Relaxed structures from a DFT study of self-trapped holes (a peroxide at charge +2) in amorphous In-Ga-Zn oxide (In:Ga:Zn = 2:1:2)

They can include metastable forms and reference structures, such as a clean host or a free molecule. Learned potentials proposed many of the starting structures, and made any amorphous part.

A periodic cell (Ga14In28O91Zn28, charge +2), relaxed in r2SCAN:
161
Lattice="12.817 0 0 0 12.817 0 0 0 12.817" pbc="T T T"
Zn 6.32 0.767 0.042
Zn 8.27 7.925 0.111
In 3.593 1.777 0.194
O 2.16 5.907 0.194
Ga 3.218 7.426 0.153
O 2.32 8.975 0.196
Ga 0.715 12.733 0.168
O 5.84 8.892 0.455
Zn 10.656 10.958 0.641
O 7.016 11.805 0.635
O 8.796 9.648 0.73
O 11.9 9.437 0.835
O 7.57 6.231 0.876
O 11.915 12.471 0.914
O 2.442 3.349 0.993
O 2.189 0.508 1.14
O 12.254 2.79 1.152
Zn 10.939 7.786 1.179
O 4.155 11.148 1.258
O 9.134 1.377 1.397
O 5.32 1.861 1.441
Zn 11.022 4.367 1.383
O 12.003 6.083 1.428
Ga 5.859 10.485 1.392
Zn 11.15 1.201 1.647
Zn 5.847 7.225 1.564
O 3.927 7.016 1.844
Zn 3.055 5.096 1.912
Zn 8.247 12.402 2.018
Ga 1.049 2.974 2.074
Ga 2.858 11.963 2.213
Zn 0.085 9.624 2.457
O 1.235 11.167 2.534
O 9.741 11.193 2.551
O 9.703 7.867 2.667
Ga 8.813 9.543 2.706
Ga 5.522 2.972 2.84
In 8.136 5.655 2.843
O 6.996 10.101 2.791
O 9.845 4.167 2.931
O 1.292 4.668 3.039
O 4.426 4.41 3.132
O 1.165 8.188 3.084
In 0.258 6.426 3.202
O 7.181 3.662 3.322
Zn 3.091 8.265 3.277
In 8.829 2.209 3.392
O 6.401 6.946 3.473
O 10.738 1.165 3.576
O 1.241 2.01 3.638
O 7.698 0.411 3.674
O 4.278 9.634 3.937
O 2.924 12.439 3.997
O 12.086 10.271 4.198
In 10.766 11.946 4.209
Ga 0.996 11.562 4.323
O 5.141 1.812 4.373
In 6.262 9.037 4.399
Zn 10.174 7.613 4.549
Zn 12.325 1.668 4.581
In 4.846 5.798 4.644
O 8.582 9.093 4.739
In 3.059 1.555 4.822
Zn 1.097 3.92 4.827
O 8.96 6.017 4.762
O 11.801 6.114 4.797
O 3.206 6.998 4.784
In 10.392 4.455 5.008
Ga 7.487 12.262 5.221
O 12.627 12.699 5.192
O 8.921 2.901 5.477
O 12.17 3.348 5.461
Zn 7.11 3.584 5.45
In 3.813 11.03 5.459
O 1.71 10.523 5.65
O 6.155 10.972 5.563
O 5.465 2.504 5.657
O 2.643 3.355 5.702
O 9.274 11.822 5.662
Zn 7.693 6.841 5.876
O 6.357 5.244 5.997
In 12.732 9.483 6.085
O 6.13 7.995 6.24
O 10.906 8.211 6.282
O 3.707 0.195 6.419
In 9.575 9.901 6.497
O 7.358 0.617 6.658
In 2.934 7.704 6.748
O 0.856 7.798 6.813
In 12.121 6.413 6.945
In 9.102 1.532 7.239
O 11.125 1.561 7.203
O 10.682 4.758 7.197
O 3.893 5.889 7.154
O 3.859 9.643 7.169
O 11.472 10.793 7.194
Zn 12.143 12.674 7.246
In 5.441 0.951 7.352
Ga 11.963 3.226 7.461
O 0.617 4.568 7.484
In 5.993 9.739 7.494
In 2.76 4.184 7.598
O 8.042 6.548 7.837
In 5.853 6.261 7.893
Zn 2.593 0.721 7.973
O 8.112 9.923 7.994
O 0.76 0.596 8.25
O 3.684 2.389 8.214
O 5.762 11.706 8.301
O 8.307 3.016 8.541
In 9.101 4.874 8.566
O 2.762 7.837 9.015
O 6.051 8.162 9.044
Zn 7.682 11.635 8.981
O 12.34 6.465 9.122
In 2.89 10.002 9.059
Zn 11.593 10.179 9.108
O 8.927 0.282 9.216
In 8.303 8.155 9.281
O 0.78 9.925 9.317
O 5.888 1.377 9.395
O 12.039 3.364 9.361
O 10.34 8.757 9.429
O 2.96 12.128 9.365
Ga 0.4 4.823 9.511
O 5.267 5.077 9.486
Zn 0.89 7.919 9.542
O 2.277 4.874 9.653
Zn 7.736 1.761 9.937
In 4.811 3.104 9.853
O 11.644 11.956 9.866
Zn 3.664 6.277 9.957
In 0.886 12.327 10.058
In 4.999 12.178 10.239
O 9.193 6.02 10.258
In 10.983 7.228 10.638
Ga 10.182 12.727 10.585
O 6.895 11.244 10.736
O 4.176 10.183 10.771
In 5.623 8.699 11.105
O 7.75 8.756 11.226
In 12.149 2.666 11.408
O 0.083 7.74 11.408
O 0.712 1.115 11.534
O 10.406 1.543 11.454
O 3.774 3.213 11.544
O 0.257 4.553 11.477
O 4.351 7.112 11.557
O 7.481 1.952 11.82
Zn 2.28 4.327 11.835
O 9.607 11.574 11.886
O 4.64 0.322 11.983
O 1.299 11.27 11.964
Ga 8.013 10.675 12.093
Zn 8.883 5.492 12.174
Zn 0.558 9.415 12.336
Zn 3.186 10.601 12.423
O 10.045 7.068 12.474
Ga 9.087 2.252 12.586
Zn 0.293 6.204 12.635
O 9.814 3.931 12.703

A periodic cell (Ga14In28O91Zn28, charge +2), relaxed in HSE06:
161
Lattice="12.817 0 0 0 12.817 0 0 0 12.817" pbc="T T T"
Zn 6.327 0.779 0.034
Ga 3.22 7.399 0.14
Zn 8.266 7.937 0.085
In 3.602 1.772 0.195
O 2.161 5.886 0.175
O 2.323 8.943 0.169
Ga 0.725 12.726 0.163
O 5.839 8.898 0.439
O 8.778 9.655 0.723
Zn 10.668 10.962 0.652
O 7.014 11.813 0.65
O 7.574 6.24 0.882
O 11.907 9.434 0.858
O 11.934 12.473 0.925
O 2.446 3.329 1.002
O 2.204 0.492 1.127
O 12.26 2.79 1.207
Zn 10.927 7.783 1.161
O 4.153 11.133 1.271
O 9.138 1.389 1.405
O 5.32 1.871 1.435
Zn 11.021 4.349 1.386
O 11.996 6.079 1.419
Ga 5.862 10.485 1.382
Zn 5.85 7.231 1.547
Zn 11.156 1.2 1.649
O 3.929 7.008 1.835
Zn 3.055 5.079 1.895
Zn 8.25 12.414 2.032
Ga 1.058 2.978 2.091
Ga 2.865 11.966 2.224
Zn 0.108 9.616 2.476
O 1.254 11.161 2.554
O 9.734 11.188 2.555
O 9.708 7.886 2.661
Ga 8.805 9.541 2.698
Ga 5.527 2.969 2.837
In 8.139 5.648 2.831
O 6.987 10.082 2.785
O 9.837 4.171 2.942
O 1.296 4.676 3.046
O 4.452 4.421 3.107
O 1.163 8.152 3.094
In 0.233 6.41 3.189
O 7.183 3.66 3.319
Zn 3.089 8.241 3.306
In 8.837 2.213 3.402
O 6.42 6.962 3.457
O 10.728 1.151 3.581
O 7.704 0.426 3.691
O 1.256 2.02 3.657
O 4.269 9.627 3.973
O 2.93 12.446 4.008
O 12.096 10.281 4.206
In 10.768 11.939 4.202
Ga 0.993 11.565 4.331
O 5.121 1.84 4.384
In 6.259 9.066 4.412
Zn 10.159 7.614 4.545
Zn 12.318 1.673 4.567
In 4.895 5.837 4.559
O 8.571 9.08 4.746
Zn 1.108 3.91 4.829
O 8.941 6.014 4.75
O 11.791 6.118 4.791
O 3.26 6.989 4.832
In 3.06 1.545 4.85
In 10.383 4.471 5.005
Ga 7.503 12.264 5.229
O 12.62 12.704 5.182
O 12.159 3.36 5.447
Zn 7.096 3.605 5.435
O 8.915 2.922 5.48
In 3.798 11.027 5.472
O 6.156 10.989 5.569
O 9.28 11.786 5.633
O 5.501 2.452 5.652
O 2.639 3.337 5.726
O 1.702 10.539 5.662
Zn 7.679 6.852 5.868
O 6.311 5.259 5.984
In 12.729 9.494 6.088
O 6.132 8.017 6.232
O 10.91 8.219 6.275
O 3.717 0.192 6.436
In 9.571 9.89 6.49
O 7.391 0.598 6.685
In 2.934 7.711 6.771
O 0.86 7.806 6.774
In 12.131 6.429 6.931
In 9.105 1.566 7.249
O 11.12 1.579 7.196
O 10.681 4.782 7.189
O 3.855 9.647 7.182
O 11.464 10.789 7.189
Zn 12.144 12.684 7.231
O 3.849 5.928 7.307
In 5.463 0.911 7.351
Ga 11.954 3.251 7.431
O 0.615 4.589 7.465
In 5.99 9.739 7.495
In 2.748 4.187 7.602
O 8.025 6.545 7.836
In 5.851 6.249 7.893
Zn 2.605 0.722 8.015
O 8.111 9.92 7.982
O 3.656 2.406 8.231
O 0.77 0.535 8.261
O 5.767 11.695 8.315
O 8.332 3.035 8.548
In 9.103 4.891 8.552
O 2.738 7.873 9.033
O 6.047 8.157 9.031
Zn 7.695 11.637 8.979
O 12.338 6.476 9.111
In 2.893 10.008 9.071
Zn 11.575 10.189 9.102
O 8.935 0.293 9.227
O 12.058 3.365 9.325
In 8.289 8.162 9.269
O 0.779 9.945 9.327
O 5.883 1.392 9.369
O 10.32 8.755 9.425
O 2.972 12.114 9.39
Ga 0.393 4.837 9.496
O 5.303 5.055 9.489
Zn 0.88 7.938 9.573
O 2.26 4.875 9.661
In 4.8 3.103 9.845
Zn 7.73 1.765 9.931
Zn 3.67 6.278 9.903
O 11.632 11.947 9.895
In 0.878 12.281 10.059
O 9.207 6.015 10.241
In 5.01 12.165 10.25
In 10.969 7.234 10.621
Ga 10.177 12.735 10.6
O 6.918 11.283 10.745
O 4.195 10.176 10.773
In 5.614 8.675 11.098
O 7.726 8.758 11.201
In 12.172 2.631 11.329
O 0.052 7.726 11.414
O 0.705 1.087 11.517
O 10.419 1.557 11.459
O 3.755 3.178 11.527
O 0.238 4.521 11.46
O 4.346 7.098 11.537
O 7.5 1.954 11.816
Zn 2.275 4.312 11.808
O 9.607 11.59 11.908
O 4.654 0.335 11.971
O 1.3 11.258 11.97
Ga 8.012 10.698 12.104
Zn 8.882 5.495 12.161
O 10.033 7.08 12.45
Zn 0.553 9.398 12.355
Zn 3.187 10.576 12.429
Ga 9.094 2.261 12.593
Zn 0.29 6.173 12.623
O 9.783 3.942 12.731

A periodic cell (Ga14In28O91Zn28), relaxed in r2SCAN:
161
Lattice="12.817 0 0 0 12.817 0 0 0 12.817" pbc="T T T"
Zn 6.301 0.867 0.042
In 3.625 1.903 0.07
Zn 8.214 7.837 0.136
O 2.086 5.965 0.159
Ga 3.148 7.47 0.155
O 2.274 9.034 0.261
Ga 0.816 12.763 0.273
O 8.696 9.609 0.514
O 5.784 8.969 0.559
Zn 10.847 11.107 0.562
O 11.964 9.526 0.745
O 6.946 11.885 0.739
O 5.516 2.454 0.861
O 2.392 3.449 0.857
O 12.148 2.909 0.961
O 7.499 6.2 0.99
O 11.981 12.623 0.977
O 2.273 0.698 1.097
Zn 10.979 7.882 1.15
Zn 10.879 4.466 1.34
O 9.107 1.433 1.39
O 11.942 6.131 1.468
O 4.168 11.337 1.48
Zn 5.809 7.22 1.579
Ga 5.793 10.521 1.564
Zn 11.137 1.338 1.677
O 3.892 7.008 1.815
Ga 0.97 3.03 1.895
Zn 3.026 5.109 1.9
Zn 8.276 12.528 2.009
Zn 0.38 9.773 2.253
O 9.751 11.263 2.324
Ga 8.816 9.658 2.381
Ga 3.1 12.542 2.437
O 1.392 11.411 2.456
Ga 5.32 2.876 2.614
O 9.794 8.164 2.693
O 9.763 4.036 2.908
In 7.897 5.398 2.888
O 7.08 10.079 2.878
O 1.276 4.677 2.963
O 1.19 8.203 2.965
O 4.321 1.371 3.068
O 4.385 4.394 3.133
In 0.287 6.447 3.217
O 6.99 3.454 3.346
Zn 3.104 8.271 3.254
O 0.922 1.999 3.373
In 8.729 2.152 3.439
O 6.302 6.874 3.502
O 10.616 1.072 3.577
O 7.617 0.337 3.713
O 4.347 9.595 3.914
O 12.17 10.236 4.024
In 10.819 11.823 4.059
Ga 1.058 11.62 4.27
O 2.803 12.504 4.273
Zn 12.238 1.594 4.525
Zn 10.05 7.553 4.508
In 6.286 8.899 4.453
Zn 1.156 3.619 4.614
In 4.741 5.761 4.692
O 8.921 5.897 4.657
O 11.76 6.077 4.735
O 3.092 6.987 4.742
In 10.378 4.391 4.947
In 3.715 1.565 5.043
O 8.317 8.572 5.239
Ga 7.546 12.044 5.175
O 12.561 12.628 5.165
O 9.253 11.316 5.302
O 12.162 3.282 5.43
O 8.836 2.865 5.489
Zn 6.891 3.392 5.502
In 3.77 10.945 5.466
O 2.666 3.24 5.627
O 1.677 10.426 5.55
O 6.15 10.86 5.614
O 5.575 2.107 5.904
Zn 7.678 6.777 5.87
In 12.698 9.446 5.945
O 6.337 5.176 5.951
O 10.939 8.15 6.199
O 5.778 7.858 6.274
In 9.546 9.704 6.601
O 3.866 12.815 6.582
In 2.938 7.714 6.719
O 7.64 0.203 6.762
O 0.843 7.809 6.815
In 12.137 6.372 6.858
O 3.819 5.816 7.035
O 10.661 4.7 7.135
In 9.123 1.531 7.194
O 11.138 1.497 7.222
O 3.78 9.668 7.225
O 11.451 10.703 7.212
Zn 12.162 12.588 7.172
In 5.684 0.653 7.389
Ga 11.966 3.194 7.403
O 0.567 4.58 7.421
In 2.654 4.157 7.513
In 5.938 9.635 7.504
In 5.766 6.236 7.833
O 7.971 6.464 7.842
Zn 2.617 0.622 7.971
O 8.067 9.799 8.063
O 0.772 0.393 8.232
O 3.428 2.382 8.236
O 8.271 2.946 8.494
In 9.088 4.804 8.491
O 5.847 11.561 8.471
O 12.283 6.469 9.046
O 2.748 7.816 8.989
O 5.938 8.145 9.033
Zn 11.582 10.149 9.141
Zn 7.761 11.461 9.083
In 2.874 9.95 9.17
O 8.903 0.178 9.3
O 12.105 3.301 9.306
In 8.21 8.014 9.322
O 5.828 1.314 9.394
O 5.205 5.057 9.434
O 2.962 12.073 9.424
Ga 0.348 4.839 9.466
Zn 0.863 7.851 9.461
O 10.24 8.762 9.488
O 0.754 9.875 9.51
O 2.206 4.969 9.592
In 4.726 3.072 9.685
Zn 7.702 1.703 9.871
Zn 3.649 6.281 9.966
O 11.627 11.874 10.035
In 0.881 12.314 10.12
O 9.364 5.854 10.195
In 4.957 12.087 10.305
In 10.969 7.202 10.628
Ga 10.201 12.801 10.63
O 6.932 10.76 10.818
O 4.126 10.163 10.921
O 7.479 7.726 11.211
In 5.634 8.691 11.164
O 3.573 3.169 11.305
O 10.423 1.653 11.415
In 12.217 2.677 11.415
O 0.176 4.624 11.422
O 0.067 7.714 11.372
O 0.729 1.103 11.56
O 4.27 7.147 11.565
O 7.568 1.783 11.734
Zn 2.24 4.427 11.756
O 4.651 0.267 12.021
O 1.347 11.32 12.029
Zn 8.755 5.564 12.059
O 9.572 11.812 12.054
Zn 0.594 9.443 12.152
Ga 7.988 10.943 12.267
O 10.043 7.064 12.495
Ga 9.074 2.293 12.565
Zn 0.214 6.214 12.656
Zn 3.204 10.692 12.673
O 9.585 4.02 12.762

A periodic cell (Ga14In28O91Zn28, charge +1, net moment 1 μB), relaxed in r2SCAN:
161
Lattice="12.817 0 0 0 12.817 0 0 0 12.817" pbc="T T T"
Zn 6.254 0.76 0.082
In 3.571 1.795 0.11
O 2.202 5.935 0.106
Ga 3.234 7.481 0.111
Zn 8.326 7.911 0.092
O 2.306 9.012 0.208
Ga 0.705 12.761 0.152
O 5.87 8.945 0.415
Zn 10.672 10.976 0.643
O 7.025 11.811 0.631
O 8.818 9.639 0.725
O 7.594 6.239 0.819
O 11.933 9.468 0.839
O 2.387 3.366 0.865
O 11.922 12.489 0.936
O 2.166 0.553 1.129
O 12.259 2.783 1.14
Zn 10.989 7.798 1.165
O 4.136 11.117 1.333
O 9.154 1.374 1.403
O 5.226 1.807 1.443
Zn 11.049 4.376 1.382
O 12.043 6.092 1.426
Ga 5.857 10.508 1.395
Zn 5.864 7.262 1.485
Zn 11.145 1.221 1.675
Zn 3.031 5.109 1.779
O 3.935 7.088 1.811
Ga 1.076 2.965 2.038
Zn 8.271 12.422 1.99
Ga 2.891 12.068 2.237
Zn 0.133 9.679 2.454
O 9.756 11.212 2.54
O 9.761 7.912 2.647
O 1.295 11.222 2.593
Ga 8.833 9.558 2.708
Ga 5.542 2.975 2.795
In 8.132 5.603 2.781
O 7.006 10.116 2.782
O 9.903 4.155 2.938
O 4.446 4.464 2.907
O 7.242 3.674 2.956
O 1.315 4.676 2.999
O 1.149 8.211 3.128
In 0.27 6.424 3.224
Zn 3.085 8.285 3.263
In 8.762 2.245 3.397
O 6.429 6.982 3.385
O 7.682 0.399 3.64
O 10.712 1.204 3.602
O 1.309 2.049 3.627
O 4.279 9.622 3.971
O 3.037 12.555 4.012
O 12.112 10.331 4.194
In 10.754 11.982 4.212
In 4.849 5.819 4.419
In 6.279 9.03 4.379
Ga 0.998 11.633 4.356
Zn 12.364 1.703 4.513
O 5.336 2.27 4.519
Zn 10.171 7.611 4.527
O 8.96 6.033 4.693
O 8.604 9.138 4.699
In 3.363 1.671 4.82
Zn 1.14 3.868 4.783
O 11.782 6.1 4.793
O 3.216 6.981 4.769
In 10.335 4.433 5.016
Ga 7.47 12.251 5.18
O 12.607 12.753 5.194
In 3.84 11.065 5.449
O 8.726 2.945 5.474
O 12.174 3.354 5.454
Zn 6.685 3.278 5.645
O 6.162 10.957 5.563
O 2.715 3.424 5.69
O 1.724 10.615 5.685
O 9.26 11.846 5.668
O 6.244 5.199 5.829
Zn 7.627 6.707 5.805
In 12.745 9.503 6.059
O 6.152 7.96 6.197
O 10.914 8.223 6.255
O 3.82 0.248 6.442
In 9.574 9.903 6.475
O 7.298 0.66 6.556
In 2.948 7.711 6.723
O 0.865 7.805 6.749
In 12.117 6.42 6.915
O 3.866 9.65 7.146
In 9.043 1.535 7.184
O 11.066 1.572 7.207
O 10.653 4.745 7.183
O 11.466 10.802 7.168
Zn 12.104 12.695 7.229
O 3.822 5.922 7.296
Ga 11.939 3.227 7.447
In 5.501 0.834 7.538
O 5.988 2.972 7.505
O 0.585 4.578 7.489
In 5.999 9.68 7.472
In 2.702 4.199 7.618
In 5.836 6.149 7.821
O 8.002 6.436 7.784
Zn 2.573 0.722 7.925
O 8.119 9.864 7.976
O 0.741 0.588 8.219
O 3.531 2.404 8.291
O 5.794 11.626 8.358
O 8.348 2.927 8.64
In 9.084 4.811 8.567
O 2.733 7.882 8.999
O 6.06 8.127 9.007
In 2.875 10.016 9.036
O 12.324 6.491 9.092
Zn 11.574 10.176 9.081
Zn 7.692 11.497 9.062
O 8.869 0.2 9.226
In 8.29 8.063 9.24
O 0.756 9.946 9.306
O 2.952 12.132 9.331
O 12.005 3.376 9.352
O 10.324 8.744 9.39
Ga 0.36 4.843 9.512
O 5.302 5.148 9.548
Zn 0.883 7.933 9.543
O 5.818 1.238 9.608
In 4.902 3.141 9.725
O 2.234 4.946 9.677
O 11.624 11.953 9.849
Zn 3.689 6.338 9.907
Zn 7.706 1.658 9.993
In 0.871 12.332 10.034
O 9.199 6.008 10.228
In 4.961 12.131 10.299
In 10.983 7.241 10.618
Ga 10.166 12.72 10.576
O 4.124 10.165 10.774
O 6.832 11.075 10.78
In 5.67 8.753 11.062
O 7.799 8.671 11.196
O 10.373 1.542 11.43
In 12.114 2.686 11.414
O 3.806 3.179 11.429
O 0.083 7.754 11.397
O 0.673 1.124 11.507
O 0.218 4.571 11.465
O 4.369 7.182 11.523
Zn 2.325 4.343 11.72
O 7.46 1.915 11.87
O 9.596 11.57 11.886
O 1.294 11.298 11.951
O 4.554 0.164 12.095
Ga 8.018 10.648 12.128
Zn 8.896 5.484 12.154
Zn 0.564 9.438 12.309
O 10.098 7.04 12.468
Zn 3.193 10.649 12.455
Ga 9.075 2.249 12.602
Zn 0.316 6.202 12.621
O 9.835 3.922 12.69

A periodic cell (Ga14In28O91Zn28), relaxed in r2SCAN:
161
Lattice="12.817 0 0 0 12.817 0 0 0 12.817" pbc="T T T"
In 3.568 1.809 0.043
Zn 6.221 0.738 0.081
O 2.22 5.931 0.089
Ga 3.241 7.484 0.108
Zn 8.335 7.898 0.1
O 2.32 9.018 0.203
Ga 0.704 12.756 0.161
O 5.869 8.947 0.427
Zn 10.675 10.974 0.649
O 7.009 11.802 0.646
O 8.806 9.625 0.735
O 2.383 3.364 0.828
O 7.593 6.236 0.827
O 11.94 9.468 0.827
O 11.927 12.487 0.963
O 2.167 0.573 1.121
O 12.258 2.775 1.136
Zn 11.013 7.789 1.163
O 9.153 1.366 1.421
O 5.186 1.783 1.43
Zn 11.04 4.362 1.388
O 12.05 6.073 1.427
Ga 5.85 10.501 1.418
O 4.129 11.105 1.367
Zn 5.866 7.256 1.487
Zn 11.137 1.226 1.685
Zn 3.041 5.093 1.757
O 3.937 7.084 1.806
Ga 1.088 2.945 2.016
Zn 8.273 12.423 1.985
Ga 2.893 12.098 2.236
Zn 0.144 9.681 2.444
O 9.752 11.2 2.533
O 9.799 7.928 2.648
O 1.302 11.228 2.585
Ga 8.832 9.546 2.714
Ga 5.537 2.958 2.771
O 7.247 3.636 2.847
In 8.11 5.563 2.783
O 7.006 10.104 2.797
O 4.449 4.454 2.901
O 9.901 4.133 2.95
O 1.331 4.663 2.984
O 1.153 8.198 3.096
In 0.284 6.407 3.223
Zn 3.09 8.282 3.251
In 8.732 2.233 3.43
O 6.42 6.962 3.389
O 7.678 0.375 3.648
O 10.697 1.197 3.615
O 1.295 2.037 3.611
O 4.279 9.613 3.982
O 3.027 12.552 4.024
O 12.117 10.312 4.183
In 10.766 11.967 4.192
In 4.835 5.795 4.435
In 6.275 9.01 4.386
Ga 1.016 11.633 4.351
Zn 12.356 1.698 4.508
O 5.353 2.239 4.481
Zn 10.187 7.586 4.516
O 8.959 6.023 4.678
O 3.205 6.974 4.748
O 8.584 9.087 4.705
Zn 1.155 3.839 4.763
O 11.784 6.088 4.784
In 3.399 1.654 4.856
In 10.324 4.417 5.024
Ga 7.493 12.221 5.186
O 12.607 12.74 5.176
O 8.693 2.958 5.496
O 12.182 3.351 5.45
In 3.842 11.059 5.462
O 6.163 10.944 5.568
O 9.274 11.776 5.628
O 2.719 3.402 5.689
O 1.724 10.595 5.673
Zn 6.545 3.238 5.803
O 6.26 5.194 5.824
Zn 7.636 6.702 5.801
In 12.741 9.496 6.054
O 6.141 7.939 6.202
O 10.917 8.202 6.25
O 3.804 0.234 6.473
In 9.567 9.864 6.475
O 7.358 0.603 6.585
In 2.947 7.705 6.709
O 0.866 7.8 6.736
In 12.127 6.405 6.91
O 3.864 9.639 7.141
In 9.038 1.59 7.215
O 11.068 1.57 7.184
O 10.655 4.74 7.181
O 3.815 5.903 7.232
O 11.453 10.775 7.175
Zn 12.065 12.67 7.196
Ga 11.948 3.224 7.44
In 5.541 0.805 7.529
O 5.636 2.881 7.467
O 0.582 4.597 7.481
In 5.997 9.659 7.476
In 2.7 4.19 7.618
In 5.826 6.123 7.801
O 8.005 6.431 7.78
Zn 2.549 0.723 7.957
O 8.118 9.847 7.979
O 0.71 0.457 8.201
O 5.795 11.594 8.359
O 3.09 2.44 8.602
In 9.09 4.817 8.578
O 8.471 2.917 8.744
O 2.744 7.878 8.984
O 6.058 8.12 9.012
In 2.867 10.003 9.035
O 12.31 6.485 9.092
Zn 11.571 10.162 9.091
Zn 7.687 11.484 9.072
In 8.282 8.046 9.247
O 8.854 0.183 9.258
O 12.035 3.355 9.339
O 0.747 9.91 9.33
O 2.941 12.102 9.34
O 10.316 8.732 9.396
Ga 0.365 4.842 9.512
O 5.286 5.153 9.526
O 5.789 1.193 9.633
In 4.846 3.113 9.564
Zn 0.899 7.896 9.552
O 2.215 5.048 9.701
Zn 3.72 6.356 9.914
O 11.604 11.906 9.922
Zn 7.664 1.665 9.997
In 0.855 12.3 10.041
O 9.191 6.021 10.236
In 4.946 12.117 10.293
In 10.986 7.237 10.626
Ga 10.146 12.715 10.602
O 4.116 10.15 10.778
O 6.816 11.038 10.792
In 5.681 8.767 11.066
O 7.806 8.65 11.206
In 12.127 2.669 11.404
O 3.913 3.228 11.415
O 0.091 7.732 11.407
O 0.677 1.104 11.507
O 10.386 1.532 11.462
O 0.211 4.554 11.461
O 4.392 7.189 11.535
Zn 2.391 4.361 11.662
O 7.462 1.86 11.889
O 9.569 11.584 11.929
O 1.294 11.293 11.965
O 4.509 0.107 12.11
Ga 8.003 10.64 12.149
Zn 8.888 5.479 12.154
Zn 0.576 9.427 12.299
O 10.105 7.027 12.478
Zn 3.204 10.671 12.463
Ga 9.066 2.234 12.615
Zn 0.328 6.165 12.62
O 9.803 3.916 12.713

A periodic cell (Ga14In28O91Zn28, charge +1, net moment 1 μB), relaxed in HSE06:
161
Lattice="12.817 0 0 0 12.817 0 0 0 12.817" pbc="T T T"
Zn 6.265 0.869 0.094
In 3.57 1.799 0.113
O 2.181 5.917 0.116
Ga 3.217 7.454 0.108
Zn 8.303 7.954 0.057
Ga 0.734 12.76 0.145
O 2.282 8.975 0.211
O 5.874 8.964 0.411
O 8.767 9.679 0.675
Zn 10.73 11.027 0.679
O 6.972 11.901 0.71
O 11.938 9.491 0.847
O 2.386 3.359 0.878
O 7.593 6.265 0.867
O 11.974 12.53 0.972
O 2.2 0.537 1.11
O 12.251 2.821 1.149
Zn 10.977 7.815 1.129
O 4.123 11.126 1.322
O 9.15 1.416 1.405
O 5.22 1.878 1.432
Zn 11.019 4.395 1.368
O 12.03 6.108 1.416
Ga 5.832 10.507 1.408
Zn 5.872 7.264 1.473
Zn 11.147 1.26 1.659
Zn 3.03 5.103 1.787
O 3.939 7.088 1.797
Ga 1.059 2.996 2.039
Zn 8.279 12.482 2.038
Ga 2.9 12.077 2.252
Zn 0.163 9.675 2.456
O 9.747 11.23 2.524
O 9.789 7.986 2.63
O 1.315 11.227 2.611
Ga 8.827 9.583 2.698
Ga 5.523 3.007 2.808
In 8.111 5.591 2.779
O 7.005 10.131 2.777
O 4.453 4.501 2.931
O 7.228 3.681 3.022
O 9.893 4.161 2.954
O 1.309 4.697 3.008
O 1.151 8.192 3.122
In 0.248 6.427 3.204
Zn 3.093 8.286 3.262
In 8.778 2.269 3.401
O 6.427 7.005 3.393
O 10.7 1.193 3.59
O 1.287 2.058 3.606
O 7.695 0.434 3.688
O 4.291 9.648 3.957
O 3.063 12.569 4.022
O 12.119 10.346 4.196
In 10.758 11.983 4.192
In 4.87 5.871 4.412
In 6.284 9.048 4.372
Ga 0.977 11.627 4.358
Zn 12.354 1.707 4.481
O 5.319 2.267 4.506
Zn 10.152 7.635 4.509
O 8.951 6.049 4.671
O 8.606 9.158 4.687
Zn 1.15 3.846 4.771
O 11.778 6.117 4.78
O 3.254 7.021 4.79
In 3.387 1.645 4.87
In 10.34 4.465 5.002
Ga 7.496 12.238 5.194
O 12.595 12.759 5.179
O 12.161 3.358 5.432
In 3.825 11.057 5.445
O 8.733 2.963 5.471
Zn 6.682 3.3 5.589
O 6.165 10.97 5.578
O 9.284 11.812 5.637
O 2.683 3.359 5.721
O 1.714 10.625 5.681
O 6.215 5.205 5.84
Zn 7.615 6.689 5.807
In 12.736 9.52 6.065
O 6.172 7.975 6.161
O 10.915 8.236 6.243
O 3.849 0.223 6.478
In 9.574 9.894 6.467
O 7.357 0.6 6.61
In 2.937 7.723 6.732
O 0.862 7.827 6.717
In 12.133 6.435 6.889
In 9.061 1.575 7.147
O 3.86 9.664 7.139
O 11.073 1.581 7.205
O 10.66 4.755 7.157
O 11.459 10.794 7.188
Zn 12.114 12.699 7.197
O 3.795 5.933 7.305
O 5.949 2.891 7.429
Ga 11.947 3.251 7.4
O 0.59 4.616 7.442
In 5.995 9.668 7.455
In 5.549 0.739 7.551
In 2.693 4.206 7.613
In 5.809 6.152 7.824
O 7.981 6.388 7.795
Zn 2.592 0.715 7.992
O 8.122 9.822 7.96
O 0.756 0.467 8.237
O 3.462 2.425 8.327
O 5.848 11.576 8.436
In 9.1 4.773 8.54
O 8.366 2.904 8.611
O 5.982 8.119 8.924
O 2.718 7.899 8.983
In 2.901 10.008 9.046
O 12.333 6.509 9.059
Zn 11.547 10.175 9.097
Zn 7.75 11.416 9.118
In 8.263 8.01 9.189
O 8.868 0.153 9.309
O 12.08 3.356 9.293
O 0.769 9.964 9.32
O 10.275 8.747 9.422
O 2.99 12.103 9.368
Ga 0.362 4.865 9.477
O 5.272 5.088 9.502
Zn 0.876 7.948 9.546
O 5.812 1.223 9.592
In 4.85 3.1 9.726
O 2.219 4.955 9.667
Zn 3.68 6.329 9.878
Zn 7.709 1.655 9.967
O 11.612 11.896 9.978
In 0.871 12.25 10.04
O 9.354 5.871 10.2
In 4.989 12.089 10.334
In 10.969 7.222 10.592
Ga 10.184 12.768 10.629
O 4.155 10.144 10.787
O 6.919 10.855 10.841
O 7.625 8.048 11.105
In 5.676 8.689 11.052
In 12.183 2.661 11.328
O 10.405 1.623 11.424
O 3.789 3.171 11.437
O 0.206 4.559 11.432
O 0.057 7.741 11.384
O 0.694 1.091 11.483
O 4.318 7.173 11.504
Zn 2.316 4.347 11.714
O 7.496 1.929 11.846
O 1.302 11.282 11.965
O 9.587 11.762 12.041
O 4.62 0.217 12.071
Zn 8.851 5.542 12.114
Zn 0.549 9.42 12.305
Ga 8.014 10.886 12.29
O 10.082 7.08 12.439
Zn 3.184 10.588 12.463
Ga 9.088 2.299 12.601
Zn 0.3 6.184 12.605
O 9.731 3.988 12.764
